Relaxed structures from a DFT study of cyclo[CH2CH2CH2CH2CH2CH2] adsorbed on Rh(211)

They can include metastable forms and reference structures, such as a clean host or a free molecule. Learned potentials proposed many of the starting structures, and made any amorphous part.

A slab (C6H12Rh72), relaxed in rev-vdW-DF2 with the first 36 atoms held:
90
Lattice="10.4379 0 0 -2.0876 10.227 0 0 0 27.5" pbc="T T F"
Rh 9.394 0.852 6
Rh 7.307 2.557 6
Rh 5.219 4.261 6
Rh 3.131 5.966 6
Rh 1.044 7.67 6
Rh -1.044 9.375 6
Rh 3.479 0 6.778
Rh 1.392 1.704 6.778
Rh -0.696 3.409 6.778
Rh 7.654 5.114 6.778
Rh 5.567 6.818 6.778
Rh 3.479 8.523 6.778
Rh 5.915 0.852 7.556
Rh 3.827 2.557 7.556
Rh 1.74 4.261 7.556
Rh -0.348 5.966 7.556
Rh 8.002 7.67 7.556
Rh 5.915 9.375 7.556
Rh 0 0 8.334
Rh 8.35 1.704 8.334
Rh 6.263 3.409 8.334
Rh 4.175 5.114 8.334
Rh 2.088 6.818 8.334
Rh 0 8.523 8.334
Rh 2.436 0.852 9.112
Rh 0.348 2.557 9.112
Rh 8.698 4.261 9.112
Rh 6.611 5.966 9.112
Rh 4.523 7.67 9.112
Rh 2.436 9.375 9.112
Rh 6.959 0 9.89
Rh 4.871 1.704 9.89
Rh 2.783 3.409 9.89
Rh 0.696 5.114 9.89
Rh -1.392 6.818 9.89
Rh 6.959 8.523 9.89
Rh 9.384 0.838 10.654
Rh 7.295 2.544 10.654
Rh 5.207 4.248 10.655
Rh 3.119 5.952 10.657
Rh 1.032 7.656 10.657
Rh -1.054 9.36 10.655
Rh 1.37 1.682 11.397
Rh 9.722 3.385 11.398
Rh 7.637 5.088 11.397
Rh 5.546 6.795 11.394
Rh 3.459 8.498 11.395
Rh 1.373 10.202 11.394
Rh 5.913 0.848 12.177
Rh 3.823 2.554 12.175
Rh 1.735 4.261 12.181
Rh -0.347 5.961 12.181
Rh 8.001 7.666 12.175
Rh 5.911 9.372 12.177
Rh 8.345 1.698 13.018
Rh 6.255 3.406 13.036
Rh 4.172 5.114 13.041
Rh 2.086 6.816 13.041
Rh 0.001 8.519 13.041
Rh 8.349 10.218 13.035
Rh 2.431 0.837 13.691
Rh 0.343 2.537 13.702
Rh 8.68 4.252 13.703
Rh 6.597 5.958 13.692
Rh 4.514 7.663 13.695
Rh 2.43 9.365 13.695
Rh 4.836 1.66 14.412
Rh 2.762 3.358 14.411
Rh 0.661 5.07 14.43
Rh 9.001 6.787 14.411
Rh 6.923 8.479 14.412
Rh 4.841 10.191 14.422
H -0.178 1.962 15.75
H 8.23 3.633 15.77
H 7.993 1.266 16.381
H 0.208 4.496 16.386
C 10.052 1.778 16.84
C 8.101 3.381 16.859
H -0.062 0.739 17.015
H 7.022 3.496 17.049
C 8.552 1.939 17.068
H 1.512 2.663 17.408
H 8.609 5.409 17.446
C -0.019 4.205 17.457
C 0.443 2.763 17.662
C 8.917 4.376 17.683
H 8.297 1.616 18.096
H 0.562 4.905 18.076
H 0.348 2.511 18.735
H 8.702 4.22 18.757

A slab (C6H12Rh72), relaxed in rev-vdW-DF2 with the first 36 atoms held:
90
Lattice="10.4379 0 0 -2.0876 10.227 0 0 0 27.5" pbc="T T F"
Rh 9.394 0.852 6
Rh 7.307 2.557 6
Rh 5.219 4.261 6
Rh 3.131 5.966 6
Rh 1.044 7.67 6
Rh -1.044 9.375 6
Rh 3.479 0 6.778
Rh 1.392 1.704 6.778
Rh -0.696 3.409 6.778
Rh 7.654 5.114 6.778
Rh 5.567 6.818 6.778
Rh 3.479 8.523 6.778
Rh 5.915 0.852 7.556
Rh 3.827 2.557 7.556
Rh 1.74 4.261 7.556
Rh -0.348 5.966 7.556
Rh 8.002 7.67 7.556
Rh 5.915 9.375 7.556
Rh 0 0 8.334
Rh 8.35 1.704 8.334
Rh 6.263 3.409 8.334
Rh 4.175 5.114 8.334
Rh 2.088 6.818 8.334
Rh 0 8.523 8.334
Rh 2.436 0.852 9.112
Rh 0.348 2.557 9.112
Rh 8.698 4.261 9.112
Rh 6.611 5.966 9.112
Rh 4.523 7.67 9.112
Rh 2.436 9.375 9.112
Rh 6.959 0 9.89
Rh 4.871 1.704 9.89
Rh 2.783 3.409 9.89
Rh 0.696 5.114 9.89
Rh -1.392 6.818 9.89
Rh 6.959 8.523 9.89
Rh 9.385 0.837 10.654
Rh 7.297 2.539 10.653
Rh 5.204 4.248 10.653
Rh 3.118 5.954 10.654
Rh 1.032 7.657 10.657
Rh -1.055 9.36 10.657
Rh 1.374 1.68 11.396
Rh 9.722 3.386 11.397
Rh 7.634 5.089 11.398
Rh 5.548 6.794 11.396
Rh 3.459 8.5 11.396
Rh 1.371 10.202 11.395
Rh 5.908 0.853 12.184
Rh 3.829 2.55 12.183
Rh 1.739 4.257 12.175
Rh -0.351 5.965 12.176
Rh 8.001 7.668 12.176
Rh 5.911 9.374 12.175
Rh 8.351 1.701 13.038
Rh 6.262 3.408 13.006
Rh 4.171 5.114 13.038
Rh 2.085 6.817 13.041
Rh -0.001 8.522 13.046
Rh 8.349 10.225 13.041
Rh 2.43 0.844 13.693
Rh 0.337 2.544 13.693
Rh 8.693 4.253 13.705
Rh 6.603 5.959 13.705
Rh 4.513 7.658 13.693
Rh 2.428 9.368 13.693
Rh 2.734 3.372 14.411
Rh 0.665 5.071 14.412
Rh 9.017 6.782 14.416
Rh 6.923 8.485 14.412
Rh 4.844 10.172 14.412
Rh 4.846 1.674 14.455
H 5.84 2.913 15.625
H 6.136 5.366 15.949
H 8.183 3.694 15.958
C 5.681 2.725 16.742
H 7.472 1.499 16.818
H 4.122 4.236 16.802
H 4.987 1.876 16.908
C 8.021 3.589 17.06
C 6.059 5.192 17.051
C 7.072 2.414 17.294
C 5.095 4.029 17.285
H 8.139 5.737 17.344
H 9.016 3.38 17.486
H 5.653 6.127 17.471
C 7.458 4.905 17.599
H 6.992 2.204 18.377
H 4.899 3.913 18.367
H 7.415 4.859 18.704

A slab (C6H12Rh72), relaxed in rev-vdW-DF2 with the first 36 atoms held:
90
Lattice="10.4379 0 0 -2.0876 10.227 0 0 0 27.5" pbc="T T F"
Rh 9.394 0.852 6
Rh 7.307 2.557 6
Rh 5.219 4.261 6
Rh 3.131 5.966 6
Rh 1.044 7.67 6
Rh -1.044 9.375 6
Rh 3.479 0 6.778
Rh 1.392 1.704 6.778
Rh -0.696 3.409 6.778
Rh 7.654 5.114 6.778
Rh 5.567 6.818 6.778
Rh 3.479 8.523 6.778
Rh 5.915 0.852 7.556
Rh 3.827 2.557 7.556
Rh 1.74 4.261 7.556
Rh -0.348 5.966 7.556
Rh 8.002 7.67 7.556
Rh 5.915 9.375 7.556
Rh 0 0 8.334
Rh 8.35 1.704 8.334
Rh 6.263 3.409 8.334
Rh 4.175 5.114 8.334
Rh 2.088 6.818 8.334
Rh 0 8.523 8.334
Rh 2.436 0.852 9.112
Rh 0.348 2.557 9.112
Rh 8.698 4.261 9.112
Rh 6.611 5.966 9.112
Rh 4.523 7.67 9.112
Rh 2.436 9.375 9.112
Rh 6.959 0 9.89
Rh 4.871 1.704 9.89
Rh 2.783 3.409 9.89
Rh 0.696 5.114 9.89
Rh -1.392 6.818 9.89
Rh 6.959 8.523 9.89
Rh 9.385 0.835 10.653
Rh 7.291 2.544 10.653
Rh 5.206 4.25 10.654
Rh 3.119 5.952 10.657
Rh 1.033 7.656 10.657
Rh -1.052 9.36 10.654
Rh 1.372 1.681 11.397
Rh 9.722 3.384 11.398
Rh 7.636 5.09 11.396
Rh 5.546 6.796 11.395
Rh 3.459 8.497 11.395
Rh 1.374 10.202 11.396
Rh 5.917 0.845 12.184
Rh 3.827 2.552 12.175
Rh 1.737 4.26 12.176
Rh -0.349 5.963 12.176
Rh 7.998 7.669 12.175
Rh 5.908 9.375 12.183
Rh 8.35 1.704 13.005
Rh 6.259 3.409 13.038
Rh 4.173 5.112 13.041
Rh 2.087 6.817 13.046
Rh -0.001 8.52 13.041
Rh -2.086 10.224 13.038
Rh 2.425 0.84 13.693
Rh 0.343 2.549 13.705
Rh 8.691 4.255 13.705
Rh 6.601 5.953 13.693
Rh 4.516 7.663 13.693
Rh 2.43 9.366 13.693
Rh 4.822 1.668 14.412
Rh 2.753 3.367 14.412
Rh 0.667 5.078 14.416
Rh 9.011 6.78 14.412
Rh 6.933 8.467 14.411
Rh 4.846 10.196 14.456
H 7.949 1.205 15.61
H -0.151 1.997 15.953
H 8.229 3.658 15.95
C 7.789 1.009 16.726
H 6.221 2.511 16.793
H 7.499 10.02 16.795
H 7.099 0.155 16.886
C -0.315 1.884 17.054
C 8.152 3.476 17.052
C 9.181 0.701 17.278
C 7.195 2.306 17.276
H -0.21 4.03 17.352
H 0.68 1.677 17.481
H 7.74 4.405 17.476
C 9.551 3.193 17.601
H 9.1 0.482 18.359
H 6.997 2.181 18.357
H 9.507 3.14 18.705

A slab (C6H12Rh72), relaxed in rev-vdW-DF2 with the first 36 atoms held:
90
Lattice="10.4379 0 0 -2.0876 10.227 0 0 0 27.5" pbc="T T F"
Rh 9.394 0.852 6
Rh 7.307 2.557 6
Rh 5.219 4.261 6
Rh 3.131 5.966 6
Rh 1.044 7.67 6
Rh -1.044 9.375 6
Rh 3.479 0 6.778
Rh 1.392 1.704 6.778
Rh -0.696 3.409 6.778
Rh 7.654 5.114 6.778
Rh 5.567 6.818 6.778
Rh 3.479 8.523 6.778
Rh 5.915 0.852 7.556
Rh 3.827 2.557 7.556
Rh 1.74 4.261 7.556
Rh -0.348 5.966 7.556
Rh 8.002 7.67 7.556
Rh 5.915 9.375 7.556
Rh 0 0 8.334
Rh 8.35 1.704 8.334
Rh 6.263 3.409 8.334
Rh 4.175 5.114 8.334
Rh 2.088 6.818 8.334
Rh 0 8.523 8.334
Rh 2.436 0.852 9.112
Rh 0.348 2.557 9.112
Rh 8.698 4.261 9.112
Rh 6.611 5.966 9.112
Rh 4.523 7.67 9.112
Rh 2.436 9.375 9.112
Rh 6.959 0 9.89
Rh 4.871 1.704 9.89
Rh 2.783 3.409 9.89
Rh 0.696 5.114 9.89
Rh -1.392 6.818 9.89
Rh 6.959 8.523 9.89
Rh 9.385 0.835 10.653
Rh 7.291 2.544 10.653
Rh 5.207 4.25 10.655
Rh 3.12 5.952 10.657
Rh 1.033 7.656 10.657
Rh -1.052 9.36 10.654
Rh 1.372 1.681 11.396
Rh 9.723 3.384 11.398
Rh 7.636 5.089 11.397
Rh 5.547 6.795 11.396
Rh 3.459 8.497 11.395
Rh 1.375 10.202 11.395
Rh 5.917 0.845 12.184
Rh 3.827 2.553 12.175
Rh 1.737 4.26 12.176
Rh -0.348 5.963 12.176
Rh 7.998 7.669 12.175
Rh 5.908 9.375 12.183
Rh 8.35 1.704 13.006
Rh 6.26 3.409 13.04
Rh 4.174 5.112 13.041
Rh 2.088 6.817 13.046
Rh -0.001 8.52 13.041
Rh -2.086 10.223 13.036
Rh 2.426 0.839 13.692
Rh 0.344 2.548 13.705
Rh 8.692 4.254 13.704
Rh 6.601 5.952 13.694
Rh 4.516 7.663 13.694
Rh 2.431 9.366 13.693
Rh 4.823 1.667 14.411
Rh 2.754 3.366 14.412
Rh 0.667 5.077 14.416
Rh 9.011 6.779 14.412
Rh 6.934 8.467 14.412
Rh 4.845 10.198 14.455
H 7.956 1.192 15.62
H -0.104 1.901 15.906
H 8.33 3.621 16.014
C 7.832 0.968 16.735
H 7.507 9.924 16.707
H 7.121 0.131 16.896
H 6.314 2.512 16.898
C -0.236 1.762 17.01
C 8.282 3.413 17.111
C 9.231 0.604 17.23
C 7.297 2.267 17.339
H 0.766 1.514 17.396
H -0.054 3.895 17.359
C 9.689 3.073 17.608
H 7.914 4.342 17.574
H 9.18 0.352 18.306
H 7.136 2.119 18.424
H 9.677 2.991 18.711

A slab (C6H12Rh72), relaxed in rev-vdW-DF2 with the first 36 atoms held:
90
Lattice="10.4379 0 0 -2.0876 10.227 0 0 0 27.5" pbc="T T F"
Rh 9.394 0.852 6
Rh 7.307 2.557 6
Rh 5.219 4.261 6
Rh 3.131 5.966 6
Rh 1.044 7.67 6
Rh -1.044 9.375 6
Rh 3.479 0 6.778
Rh 1.392 1.704 6.778
Rh -0.696 3.409 6.778
Rh 7.654 5.114 6.778
Rh 5.567 6.818 6.778
Rh 3.479 8.523 6.778
Rh 5.915 0.852 7.556
Rh 3.827 2.557 7.556
Rh 1.74 4.261 7.556
Rh -0.348 5.966 7.556
Rh 8.002 7.67 7.556
Rh 5.915 9.375 7.556
Rh 0 0 8.334
Rh 8.35 1.704 8.334
Rh 6.263 3.409 8.334
Rh 4.175 5.114 8.334
Rh 2.088 6.818 8.334
Rh 0 8.523 8.334
Rh 2.436 0.852 9.112
Rh 0.348 2.557 9.112
Rh 8.698 4.261 9.112
Rh 6.611 5.966 9.112
Rh 4.523 7.67 9.112
Rh 2.436 9.375 9.112
Rh 6.959 0 9.89
Rh 4.871 1.704 9.89
Rh 2.783 3.409 9.89
Rh 0.696 5.114 9.89
Rh -1.392 6.818 9.89
Rh 6.959 8.523 9.89
Rh 9.383 0.838 10.656
Rh 7.296 2.543 10.657
Rh 5.207 4.248 10.656
Rh 3.119 5.951 10.657
Rh 1.032 7.656 10.658
Rh -1.056 9.36 10.657
Rh 1.372 1.68 11.392
Rh 9.72 3.386 11.397
Rh 7.637 5.088 11.397
Rh 5.546 6.794 11.392
Rh 3.459 8.499 11.393
Rh 1.372 10.203 11.393
Rh 5.912 0.849 12.175
Rh 3.824 2.555 12.176
Rh 1.732 4.262 12.181
Rh -0.349 5.964 12.185
Rh 8.005 7.663 12.181
Rh 5.913 9.371 12.176
Rh 8.348 1.696 13.037
Rh 6.255 3.405 13.037
Rh 4.17 5.113 13.043
Rh 2.086 6.819 13.038
Rh 0.002 8.522 13.038
Rh -2.087 10.222 13.042
Rh 2.428 0.839 13.693
Rh 0.345 2.535 13.688
Rh 8.684 4.245 13.699
Rh 6.59 5.959 13.688
Rh 4.511 7.66 13.693
Rh 2.428 9.365 13.694
Rh 4.836 1.659 14.413
Rh 2.756 3.355 14.411
Rh 0.673 5.058 14.424
Rh 8.997 6.785 14.423
Rh 6.911 8.485 14.411
Rh 4.834 10.184 14.413
H 8.322 3.828 15.784
H 0.306 4.713 16.428
H 8.732 6.377 16.426
H 7.468 2.796 16.926
C 8.169 3.645 16.884
H -0.475 2.427 16.958
H 6.634 5.177 16.952
C 9.519 3.281 17.498
C 0.044 4.466 17.502
C 7.555 4.903 17.494
C 8.536 6.073 17.5
H 1.005 4.2 17.971
H 8.093 6.966 17.967
C -0.562 5.714 18.139
H 0.138 6.562 18.07
H 9.365 2.951 18.543
H 7.257 4.69 18.539
H -0.723 5.521 19.216
